Relaxed structures: F-43m CdTe(110) on F-43m ScPdSb(110)

3 cells of CdTe(110) on 3 of ScPdSb(110), with [1-1-2] along [1-1-2]; the film is strained by −3.0% and −3.0% in the plane and +3.2% along its normal. The learned potential PET-MAD placed the film on the substrate, for up to three pairs of terminations. DFT then relaxed up to 6 Å on each side of the interface, with the rest of the substrate held and the rest of the film rigid, and the same atoms of each slab alone.

The interface (30 Cd, 30 Pd, 30 Sb, 30 Sc and 30 Te atoms), relaxed in r2SCAN+rVV10:
150
Lattice="4.4745 6.3279 0 -8.949 6.3279 0 0 0 57.6" pbc="T T F"
Sb -6.704 6.231 6.619
Sb -2.229 6.231 6.619
Sb 2.246 6.231 6.619
Pd 0.005 1.503 6.885
Sc -2.232 3.106 6.905
Pd -4.469 7.831 6.885
Pd 0.005 7.831 6.885
Sc -6.707 9.434 6.905
Sc -2.232 9.434 6.905
Sb -4.473 3.171 9.005
Sb 0.001 3.171 9.005
Pd -2.237 4.744 9.041
Pd 2.237 4.744 9.041
Sc -4.471 6.318 8.978
Sc 0.003 6.318 8.978
Sb -4.473 9.499 9.005
Pd -2.237 11.072 9.041
Sc -4.471 12.646 8.978
Pd 0 1.582 11.246
Sc -2.237 3.164 11.246
Sc 2.237 3.164 11.246
Sb -6.712 6.328 11.246
Sb -2.237 6.328 11.246
Sb 2.237 6.328 11.246
Pd -4.474 7.91 11.246
Pd 0 7.91 11.246
Sc -2.237 9.492 11.246
Sc 0 0 13.484
Sb -4.475 3.164 13.484
Sb 0 3.164 13.484
Pd -6.712 4.746 13.484
Pd -2.237 4.746 13.484
Pd 2.237 4.746 13.484
Sc -4.474 6.328 13.484
Sc 0 6.328 13.484
Sb -4.474 9.492 13.484
Pd 0 1.582 15.721
Sc -2.237 3.164 15.721
Sc 2.237 3.164 15.721
Sb -6.712 6.328 15.721
Sb -2.237 6.328 15.721
Sb 2.237 6.328 15.721
Pd -4.474 7.91 15.721
Pd 0 7.91 15.721
Sc -2.237 9.492 15.721
Sc 0 0 17.958
Sb -4.475 3.164 17.958
Sb 0 3.164 17.958
Pd -6.712 4.746 17.958
Pd -2.237 4.746 17.958
Pd 2.237 4.746 17.958
Sc -4.474 6.328 17.958
Sc 0 6.328 17.958
Sb -4.474 9.492 17.958
Pd 0 1.582 20.195
Sc -2.237 3.164 20.195
Sc 2.237 3.164 20.195
Sb -6.712 6.328 20.195
Sb -2.237 6.328 20.195
Sb 2.237 6.328 20.195
Pd -4.474 7.91 20.195
Pd 0 7.91 20.195
Sc -2.237 9.492 20.195
Sb -0.002 3.155 22.414
Pd -6.704 4.744 22.424
Pd -2.234 4.75 22.414
Pd 2.224 4.748 22.436
Sc -4.466 6.332 22.426
Sb -4.481 9.498 22.419
Sb -0.002 9.484 22.447
Sc -4.482 12.628 22.4
Sc -0.003 6.335 22.45
Pd -0.011 1.502 24.596
Sc -2.226 3.135 24.619
Sb -2.228 6.349 24.64
Sb -6.694 6.36 24.634
Pd -4.462 7.917 24.637
Sc 2.235 3.168 24.674
Sb 2.206 6.306 24.695
Pd -0.003 7.92 24.735
Sc -2.269 9.506 24.675
Sb -0.09 3.126 26.735
Sb -4.442 3.362 26.778
Pd -6.715 4.798 26.789
Pd -2.249 4.819 26.785
Pd 2.237 4.758 26.878
Sc 4.462 6.323 26.856
Sc -4.43 6.464 26.944
Sb -4.499 9.466 26.945
Sc -0.004 6.311 27.032
Te -6.43 6.424 29.146
Cd -2.824 9.855 29.243
Cd 0.607 2.261 29.324
Cd -1.937 5.64 29.252
Te -0.398 8.357 29.354
Te 1.311 4.976 29.472
Te -0.897 1.484 31.638
Cd -5.082 7.044 31.634
Cd -3.383 2.753 31.701
Te -4.116 9.683 31.731
Cd 2.705 5.172 31.87
Te -2.77 5.482 31.873
Cd 0.319 1.813 34.109
Te 1.147 4.48 34.109
Cd -1.173 6.032 34.109
Te -6.311 6.589 34.109
Te -0.345 8.698 34.109
Cd -2.664 10.25 34.109
Te -1.09 1.316 36.491
Cd -3.41 2.868 36.491
Cd 2.556 4.977 36.491
Te -2.582 5.534 36.491
Cd -4.902 7.086 36.491
Te -4.073 9.753 36.491
Cd 0.319 1.813 38.873
Te 1.147 4.48 38.873
Cd -1.173 6.032 38.873
Te -6.311 6.589 38.873
Te -0.345 8.698 38.873
Cd -2.664 10.25 38.873
Te -1.09 1.316 41.255
Cd -3.41 2.868 41.256
Cd 2.556 4.977 41.256
Te -2.582 5.534 41.255
Cd -4.902 7.086 41.256
Te -4.073 9.753 41.255
Cd 0.319 1.813 43.638
Te 1.147 4.48 43.637
Cd -1.173 6.032 43.638
Te -6.311 6.589 43.637
Te -0.345 8.698 43.637
Cd -2.664 10.25 43.638
Te -1.09 1.316 46.019
Cd -3.41 2.868 46.02
Cd 2.556 4.977 46.02
Te -2.582 5.534 46.019
Cd -4.902 7.086 46.02
Te -4.073 9.753 46.019
Te 1.082 4.456 48.329
Te -6.376 6.565 48.329
Te -0.41 8.674 48.329
Cd 0.231 1.782 48.495
Cd -1.26 6 48.495
Cd -2.752 10.219 48.495
Cd -2.954 3.025 50.173
Cd 3.012 5.134 50.173
Cd -4.446 7.243 50.173
Te -0.921 1.371 51.014
Te -2.412 5.59 51.014
Te -3.904 9.808 51.014

The strained slab of F-43m CdTe(110) alone (30 Cd and 30 Te atoms), relaxed in r2SCAN+rVV10:
60
Lattice="4.4745 6.3279 0 -8.949 6.3279 0 0 0 35.84" pbc="T T F"
Te 1.295 4.538 6.968
Te -6.163 6.647 6.969
Te -0.197 8.756 6.969
Cd 0.753 1.973 7.813
Cd -0.739 6.191 7.813
Cd -2.23 10.41 7.813
Cd -3.519 2.84 9.487
Cd 2.447 4.949 9.487
Cd -5.01 7.058 9.487
Te -1.175 1.295 9.655
Te -2.666 5.514 9.655
Te -4.157 9.733 9.655
Cd 0.302 1.818 11.967
Te 1.131 4.484 11.966
Cd -1.189 6.037 11.967
Te -6.327 6.594 11.966
Te -0.361 8.703 11.966
Cd -2.681 10.255 11.967
Te -1.107 1.32 14.348
Cd -3.427 2.873 14.349
Cd 2.54 4.982 14.349
Te -2.598 5.539 14.348
Cd -4.918 7.091 14.349
Te -4.09 9.758 14.348
Cd 0.302 1.818 16.731
Te 1.131 4.484 16.73
Cd -1.189 6.037 16.731
Te -6.327 6.594 16.73
Te -0.361 8.703 16.73
Cd -2.681 10.255 16.731
Te -1.107 1.32 19.113
Cd -3.427 2.873 19.113
Cd 2.54 4.982 19.113
Te -2.598 5.539 19.113
Cd -4.918 7.091 19.113
Te -4.09 9.758 19.113
Cd 0.302 1.818 21.495
Te 1.131 4.484 21.495
Cd -1.189 6.037 21.495
Te -6.327 6.594 21.495
Te -0.361 8.703 21.495
Cd -2.681 10.255 21.495
Te -1.107 1.32 23.877
Cd -3.427 2.873 23.877
Cd 2.54 4.982 23.877
Te -2.598 5.539 23.877
Cd -4.918 7.091 23.877
Te -4.09 9.758 23.877
Te 1.065 4.46 26.187
Te -6.392 6.57 26.187
Te -0.426 8.679 26.187
Cd 0.215 1.787 26.353
Cd -1.277 6.005 26.353
Cd -2.768 10.224 26.353
Cd -2.971 3.03 28.03
Cd 2.995 5.139 28.03
Cd -4.462 7.248 28.03
Te -0.937 1.376 28.872
Te -2.429 5.594 28.872
Te -3.92 9.813 28.872
